Relaxed structures from a DFT study of AlMe2Cl adsorbed on Ge(100)-(2×1), with one SH and one H on each dimer, and every SH on the same side of the row

They can include metastable forms and reference structures, such as a clean host or a free molecule. Learned potentials proposed many of the starting structures, and made any amorphous part.

A slab (AlC2ClGe56H30S4), relaxed in r2SCAN+rVV10 with the first 32 atoms held:
94
Lattice="11.3135 0 0 0 11.3135 0 0 0 33" pbc="T T F"
H 3.677 0.849 5.008
H 9.332 0.846 5.002
H 4.809 1.98 5.006
H 10.468 1.982 5.001
H 0.847 3.673 5.001
H 6.505 3.678 5.008
H 1.982 4.81 5.002
H 7.637 4.81 5.006
H 3.675 6.502 5
H 9.333 6.506 5.008
H 4.812 7.638 5.001
H 10.465 7.64 5.005
H 0.85 9.334 5.009
H 6.503 9.33 5.001
H 1.98 10.467 5.006
H 7.641 10.466 5
Ge 2.828 0 5.938
Ge 8.485 0 5.938
Ge 0 2.828 5.938
Ge 5.657 2.828 5.938
Ge 2.828 5.657 5.938
Ge 8.485 5.657 5.938
Ge 0 8.485 5.938
Ge 5.657 8.485 5.938
Ge 1.414 1.414 7.353
Ge 7.071 1.414 7.353
Ge 4.243 4.243 7.353
Ge 9.899 4.243 7.353
Ge 1.414 7.071 7.353
Ge 7.071 7.071 7.353
Ge 4.243 9.899 7.353
Ge 9.899 9.899 7.353
Ge 11.291 0.024 8.762
Ge 8.509 2.808 8.756
Ge 2.803 2.852 8.759
Ge 0.018 5.637 8.759
Ge 5.637 5.68 8.762
Ge 2.85 8.466 8.756
Ge 8.464 8.503 8.762
Ge 5.679 11.287 8.755
Ge 4.239 1.407 10.076
Ge 7.082 4.246 10.086
Ge 9.898 7.069 10.095
Ge 1.417 9.9 10.084
Ge 9.898 1.421 10.256
Ge 1.407 4.245 10.254
Ge 4.242 7.076 10.252
Ge 7.067 9.893 10.253
Ge 5.668 2.812 11.426
Ge 0.01 8.483 11.449
Ge 8.494 5.649 11.472
Ge 2.836 11.308 11.452
Ge 8.478 0.002 11.7
Ge 11.305 2.842 11.723
Ge 2.814 5.674 11.704
Ge 5.65 8.486 11.724
Ge 4.312 4.154 12.948
Ge 1.489 1.337 12.99
Ge 6.993 1.493 12.999
Ge 7.158 7 13.016
Ge 1.33 7.159 13.024
Ge 9.977 9.828 12.979
Ge 4.153 9.973 13.025
Ge 9.824 4.331 13.051
Ge 3.378 2.288 14.233
Ge 6.194 5.083 14.212
Ge 5.148 0.512 14.275
Ge 7.985 3.306 14.3
Ge 10.8 6.194 14.315
Ge 9.027 7.981 14.277
Ge 2.289 9.02 14.291
Ge 0.513 10.803 14.266
H 5.494 0.178 15.733
H 8.343 2.86 15.713
H 11.22 5.846 15.746
H 2.656 8.652 15.735
S 5.311 5.82 16.221
S 11.255 0.24 16.289
S 2.768 2.967 16.306
H 4.333 4.867 16.273
S 8.437 8.85 16.254
H 10.452 10.497 16.55
H 6.08 2.548 16.816
H 3.674 2.205 16.946
H 8.415 7.653 16.89
Cl 8.643 5.335 17.233
C 6.304 2.865 17.839
Al 6.664 4.786 17.995
H 7.164 2.273 18.167
H 5.457 2.574 18.47
H 6.344 6.888 19.44
C 6.153 5.819 19.564
H 5.093 5.702 19.807
H 6.718 5.493 20.443

A slab (AlC2ClGe56H30S4), relaxed in r2SCAN+rVV10 with the first 32 atoms held:
94
Lattice="11.3135 0 0 0 11.3135 0 0 0 33" pbc="T T F"
H 3.677 0.849 5.008
H 9.332 0.846 5.002
H 4.809 1.98 5.006
H 10.468 1.982 5.001
H 0.847 3.673 5.001
H 6.505 3.678 5.008
H 1.982 4.81 5.002
H 7.637 4.81 5.006
H 3.675 6.502 5
H 9.333 6.506 5.008
H 4.812 7.638 5.001
H 10.465 7.64 5.005
H 0.85 9.334 5.009
H 6.503 9.33 5.001
H 1.98 10.467 5.006
H 7.641 10.466 5
Ge 2.828 0 5.938
Ge 8.485 0 5.938
Ge 0 2.828 5.938
Ge 5.657 2.828 5.938
Ge 2.828 5.657 5.938
Ge 8.485 5.657 5.938
Ge 0 8.485 5.938
Ge 5.657 8.485 5.938
Ge 1.414 1.414 7.353
Ge 7.071 1.414 7.353
Ge 4.243 4.243 7.353
Ge 9.899 4.243 7.353
Ge 1.414 7.071 7.353
Ge 7.071 7.071 7.353
Ge 4.243 9.899 7.353
Ge 9.899 9.899 7.353
Ge 11.294 0.025 8.754
Ge 8.505 2.811 8.76
Ge 2.809 2.851 8.761
Ge 0.026 5.632 8.763
Ge 5.632 5.676 8.759
Ge 2.848 8.463 8.759
Ge 8.465 8.502 8.755
Ge 5.674 11.295 8.762
Ge 4.243 1.423 10.098
Ge 7.063 4.242 10.091
Ge 9.899 7.068 10.084
Ge 1.413 9.906 10.083
Ge 9.916 1.427 10.245
Ge 7.066 9.89 10.241
Ge 1.433 4.248 10.262
Ge 4.225 7.051 10.251
Ge 8.488 5.648 11.45
Ge 0.012 8.477 11.438
Ge 2.831 0 11.459
Ge 5.647 2.841 11.477
Ge 8.494 0.004 11.665
Ge 0.016 2.847 11.72
Ge 5.64 8.463 11.686
Ge 2.82 5.66 11.758
Ge 9.97 9.833 12.949
Ge 1.482 1.329 13.03
Ge 7.027 1.479 12.968
Ge 9.845 4.341 13.013
Ge 7.122 6.98 12.986
Ge 1.315 7.162 13.036
Ge 4.159 9.942 12.987
Ge 4.325 4.178 13.085
Ge 5.217 0.439 14.217
Ge 3.444 2.194 14.238
Ge 8.026 3.299 14.246
Ge 8.967 7.999 14.204
Ge 6.273 5.067 14.293
Ge 10.735 6.242 14.273
Ge 2.301 9.016 14.282
Ge 0.513 10.763 14.25
H 5.556 0.111 15.677
H 8.368 2.933 15.697
H 11.007 5.954 15.744
H 2.667 8.71 15.737
Cl 2.591 5.669 15.784
H 11.112 3.366 16.111
S 8.373 8.748 16.234
S 11.239 0.125 16.302
S 6.1 5.341 16.52
H 4.925 6.007 16.491
S 3.193 2.297 16.554
H 7.741 7.605 16.579
H 4.389 2.905 16.727
H 10.79 10.226 16.681
C 0.072 3.656 17.131
Al 1.933 4.221 17.307
H 10.684 4.435 17.442
H 11.198 2.787 17.769
H 3.861 4.724 18.942
C 2.778 4.602 19.023
H 2.384 5.531 19.446
H 2.592 3.813 19.758

A slab (AlC2ClGe56H30S4), relaxed in r2SCAN+rVV10 with the first 32 atoms held:
94
Lattice="11.3135 0 0 0 11.3135 0 0 0 33" pbc="T T F"
H 3.677 0.849 5.008
H 9.332 0.846 5.002
H 4.809 1.98 5.006
H 10.468 1.982 5.001
H 0.847 3.673 5.001
H 6.505 3.678 5.008
H 1.982 4.81 5.002
H 7.637 4.81 5.006
H 3.675 6.502 5
H 9.333 6.506 5.008
H 4.812 7.638 5.001
H 10.465 7.64 5.005
H 0.85 9.334 5.009
H 6.503 9.33 5.001
H 1.98 10.467 5.006
H 7.641 10.466 5
Ge 2.828 0 5.938
Ge 8.485 0 5.938
Ge 0 2.828 5.938
Ge 5.657 2.828 5.938
Ge 2.828 5.657 5.938
Ge 8.485 5.657 5.938
Ge 0 8.485 5.938
Ge 5.657 8.485 5.938
Ge 1.414 1.414 7.353
Ge 7.071 1.414 7.353
Ge 4.243 4.243 7.353
Ge 9.899 4.243 7.353
Ge 1.414 7.071 7.353
Ge 7.071 7.071 7.353
Ge 4.243 9.899 7.353
Ge 9.899 9.899 7.353
Ge 11.289 0.022 8.761
Ge 2.81 2.85 8.762
Ge 8.506 2.805 8.757
Ge 0.027 5.633 8.756
Ge 5.635 5.677 8.762
Ge 2.849 8.462 8.756
Ge 8.462 8.51 8.76
Ge 5.676 11.296 8.759
Ge 4.243 1.415 10.095
Ge 7.067 4.233 10.087
Ge 9.907 7.072 10.076
Ge 1.415 9.898 10.083
Ge 9.894 1.416 10.255
Ge 1.421 4.246 10.256
Ge 4.239 7.07 10.253
Ge 7.066 9.905 10.253
Ge 8.503 5.644 11.43
Ge 0.009 8.477 11.448
Ge 5.662 2.82 11.47
Ge 2.832 11.302 11.45
Ge 8.468 0.011 11.717
Ge 0.002 2.831 11.704
Ge 2.83 5.663 11.724
Ge 5.639 8.499 11.707
Ge 1.493 1.335 12.984
Ge 6.98 1.488 13.046
Ge 4.311 4.152 13.02
Ge 9.825 4.318 13.002
Ge 7.159 6.999 12.953
Ge 1.345 7.163 13.023
Ge 9.978 9.829 12.979
Ge 4.155 9.984 13.027
Ge 6.232 5.114 14.213
Ge 9.036 7.935 14.223
Ge 5.121 0.516 14.316
Ge 3.332 2.287 14.29
Ge 8.009 3.322 14.298
Ge 10.81 6.164 14.271
Ge 2.29 9.028 14.294
Ge 0.506 10.805 14.266
H 5.481 0.094 15.743
H 8.45 2.95 15.708
H 11.142 5.829 15.732
H 2.657 8.654 15.738
S 5.495 5.985 16.231
S 11.153 0.176 16.287
S 2.449 2.839 16.259
H 6.407 6.995 16.268
S 8.394 8.557 16.316
H 10.223 10.515 16.398
H 8.784 5.239 16.748
H 3.645 2.931 16.884
H 9.037 7.55 16.934
Cl 5.986 2.676 17.254
C 8.499 4.992 17.776
Al 6.579 4.649 17.991
H 9.094 4.117 18.055
H 8.827 5.815 18.42
H 4.528 5.003 19.497
C 5.601 5.192 19.585
H 5.729 6.256 19.805
H 5.954 4.641 20.462

A slab (AlC2ClGe56H30S4), relaxed in r2SCAN+rVV10 with the first 32 atoms held:
94
Lattice="11.3135 0 0 0 11.3135 0 0 0 33" pbc="T T F"
H 3.677 0.849 5.008
H 9.332 0.846 5.002
H 4.809 1.98 5.006
H 10.468 1.982 5.001
H 0.847 3.673 5.001
H 6.505 3.678 5.008
H 1.982 4.81 5.002
H 7.637 4.81 5.006
H 3.675 6.502 5
H 9.333 6.506 5.008
H 4.812 7.638 5.001
H 10.465 7.64 5.005
H 0.85 9.334 5.009
H 6.503 9.33 5.001
H 1.98 10.467 5.006
H 7.641 10.466 5
Ge 2.828 0 5.938
Ge 8.485 0 5.938
Ge 0 2.828 5.938
Ge 5.657 2.828 5.938
Ge 2.828 5.657 5.938
Ge 8.485 5.657 5.938
Ge 0 8.485 5.938
Ge 5.657 8.485 5.938
Ge 1.414 1.414 7.353
Ge 7.071 1.414 7.353
Ge 4.243 4.243 7.353
Ge 9.899 4.243 7.353
Ge 1.414 7.071 7.353
Ge 7.071 7.071 7.353
Ge 4.243 9.899 7.353
Ge 9.899 9.899 7.353
Ge 11.295 0.02 8.762
Ge 2.808 2.848 8.759
Ge 8.505 2.811 8.759
Ge 0.021 5.637 8.755
Ge 5.636 5.681 8.764
Ge 2.852 8.464 8.759
Ge 8.459 8.506 8.759
Ge 5.674 11.291 8.756
Ge 4.246 1.414 10.09
Ge 7.073 4.247 10.094
Ge 9.894 7.067 10.083
Ge 1.425 9.901 10.091
Ge 9.896 1.414 10.247
Ge 1.421 4.253 10.245
Ge 7.053 9.888 10.249
Ge 4.244 7.076 10.259
Ge 0.006 8.475 11.438
Ge 5.661 2.827 11.455
Ge 8.488 5.658 11.466
Ge 2.85 11.301 11.465
Ge 0.003 2.843 11.687
Ge 2.837 5.661 11.716
Ge 5.648 8.482 11.74
Ge 8.46 11.311 11.684
Ge 1.502 1.365 12.966
Ge 6.984 1.472 12.999
Ge 4.329 4.171 13.011
Ge 9.838 4.315 13.002
Ge 7.148 6.992 13.035
Ge 1.322 7.134 13.013
Ge 9.95 9.816 12.95
Ge 4.186 9.994 13.068
Ge 8.003 3.299 14.242
Ge 2.218 9.075 14.207
Ge 0.454 10.857 14.199
Ge 5.138 0.555 14.316
Ge 3.348 2.315 14.269
Ge 6.248 5.068 14.272
Ge 10.792 6.164 14.285
Ge 9.041 7.957 14.257
H 8.349 2.952 15.696
H 11.16 5.809 15.731
H 2.4 8.738 15.732
H 5.526 0.228 15.759
S 11.209 0.32 16.214
S 2.634 2.921 16.299
S 8.6 8.737 16.306
H 3.694 3.728 16.524
S 5.996 5.319 16.486
H 5.385 6.525 16.451
H 2.686 6.089 16.614
H 10.611 10.495 16.622
H 8.03 7.597 16.748
Cl 5.084 8.834 16.93
Al 3.049 8.465 17.54
C 2.524 6.589 17.573
H 1.466 6.475 17.825
H 2.42 10.888 18.103
H 3.098 6.031 18.32
C 2.25 9.91 18.556
H 1.173 9.786 18.692
H 2.703 9.933 19.553

A slab (AlC2ClGe56H30S4), relaxed in r2SCAN+rVV10 with the first 32 atoms held:
94
Lattice="11.3135 0 0 0 11.3135 0 0 0 33" pbc="T T F"
H 3.677 0.849 5.008
H 9.332 0.846 5.002
H 4.809 1.98 5.006
H 10.468 1.982 5.001
H 0.847 3.673 5.001
H 6.505 3.678 5.008
H 1.982 4.81 5.002
H 7.637 4.81 5.006
H 3.675 6.502 5
H 9.333 6.506 5.008
H 4.812 7.638 5.001
H 10.465 7.64 5.005
H 0.85 9.334 5.009
H 6.503 9.33 5.001
H 1.98 10.467 5.006
H 7.641 10.466 5
Ge 2.828 0 5.938
Ge 8.485 0 5.938
Ge 0 2.828 5.938
Ge 5.657 2.828 5.938
Ge 2.828 5.657 5.938
Ge 8.485 5.657 5.938
Ge 0 8.485 5.938
Ge 5.657 8.485 5.938
Ge 1.414 1.414 7.353
Ge 7.071 1.414 7.353
Ge 4.243 4.243 7.353
Ge 9.899 4.243 7.353
Ge 1.414 7.071 7.353
Ge 7.071 7.071 7.353
Ge 4.243 9.899 7.353
Ge 9.899 9.899 7.353
Ge 11.29 0.022 8.761
Ge 8.506 2.807 8.757
Ge 2.808 2.851 8.759
Ge 0.022 5.635 8.758
Ge 5.634 5.68 8.761
Ge 2.849 8.464 8.757
Ge 8.464 8.506 8.761
Ge 5.677 11.293 8.757
Ge 4.244 1.415 10.087
Ge 7.07 4.24 10.086
Ge 9.902 7.07 10.087
Ge 1.415 9.899 10.086
Ge 9.896 1.416 10.253
Ge 1.416 4.244 10.253
Ge 4.238 7.073 10.253
Ge 7.068 9.9 10.25
Ge 8.49 5.649 11.449
Ge 2.834 11.309 11.449
Ge 5.662 2.825 11.455
Ge 0.01 8.478 11.452
Ge 8.474 0.005 11.71
Ge 0 2.83 11.708
Ge 2.828 5.659 11.716
Ge 5.647 8.494 11.71
Ge 1.503 1.342 12.99
Ge 6.986 1.488 13.02
Ge 4.31 4.15 13.003
Ge 9.828 4.321 13.009
Ge 7.139 6.992 12.988
Ge 1.339 7.15 13.023
Ge 9.976 9.826 12.985
Ge 4.163 9.987 13.018
Ge 6.211 5.095 14.245
Ge 9.002 7.965 14.241
Ge 0.532 10.788 14.244
Ge 5.123 0.533 14.29
Ge 3.347 2.3 14.283
Ge 7.984 3.334 14.27
Ge 10.778 6.191 14.267
Ge 2.307 9.014 14.278
H 5.497 0.157 15.732
H 8.333 2.996 15.727
H 11.136 5.833 15.715
H 2.671 8.672 15.73
H 1.942 3.557 15.932
C 2.784 2.875 16.091
S 11.297 0.21 16.292
H 4.806 6.319 16.277
S 8.414 8.687 16.282
S 5.847 5.481 16.44
H 3.627 3.385 16.561
H 7.713 7.572 16.584
H 2.465 2.006 16.667
H 10.85 10.33 16.729
Cl 2.206 6.227 17.575
H 10.58 4.924 17.666
S 10.933 3.739 18.194
Al 1.726 4.311 18.35
H 4.005 3.521 19.164
H 2.776 2.286 19.477
C 2.971 3.361 19.477
H 2.884 3.706 20.511

The free adsorbate (AlC2ClH6), relaxed in r2SCAN+rVV10:
10
AlC2ClH6
Al 0.498 0.163 -0.244
C -0.266 1.381 1.053
H -0.641 2.282 0.556
H 0.486 1.721 1.77
H -1.097 0.946 1.612
C -0.217 -1.55 -0.797
H -0.446 -1.545 -1.867
H -1.127 -1.828 -0.262
H 0.517 -2.347 -0.65
Cl 2.294 0.776 -1.17
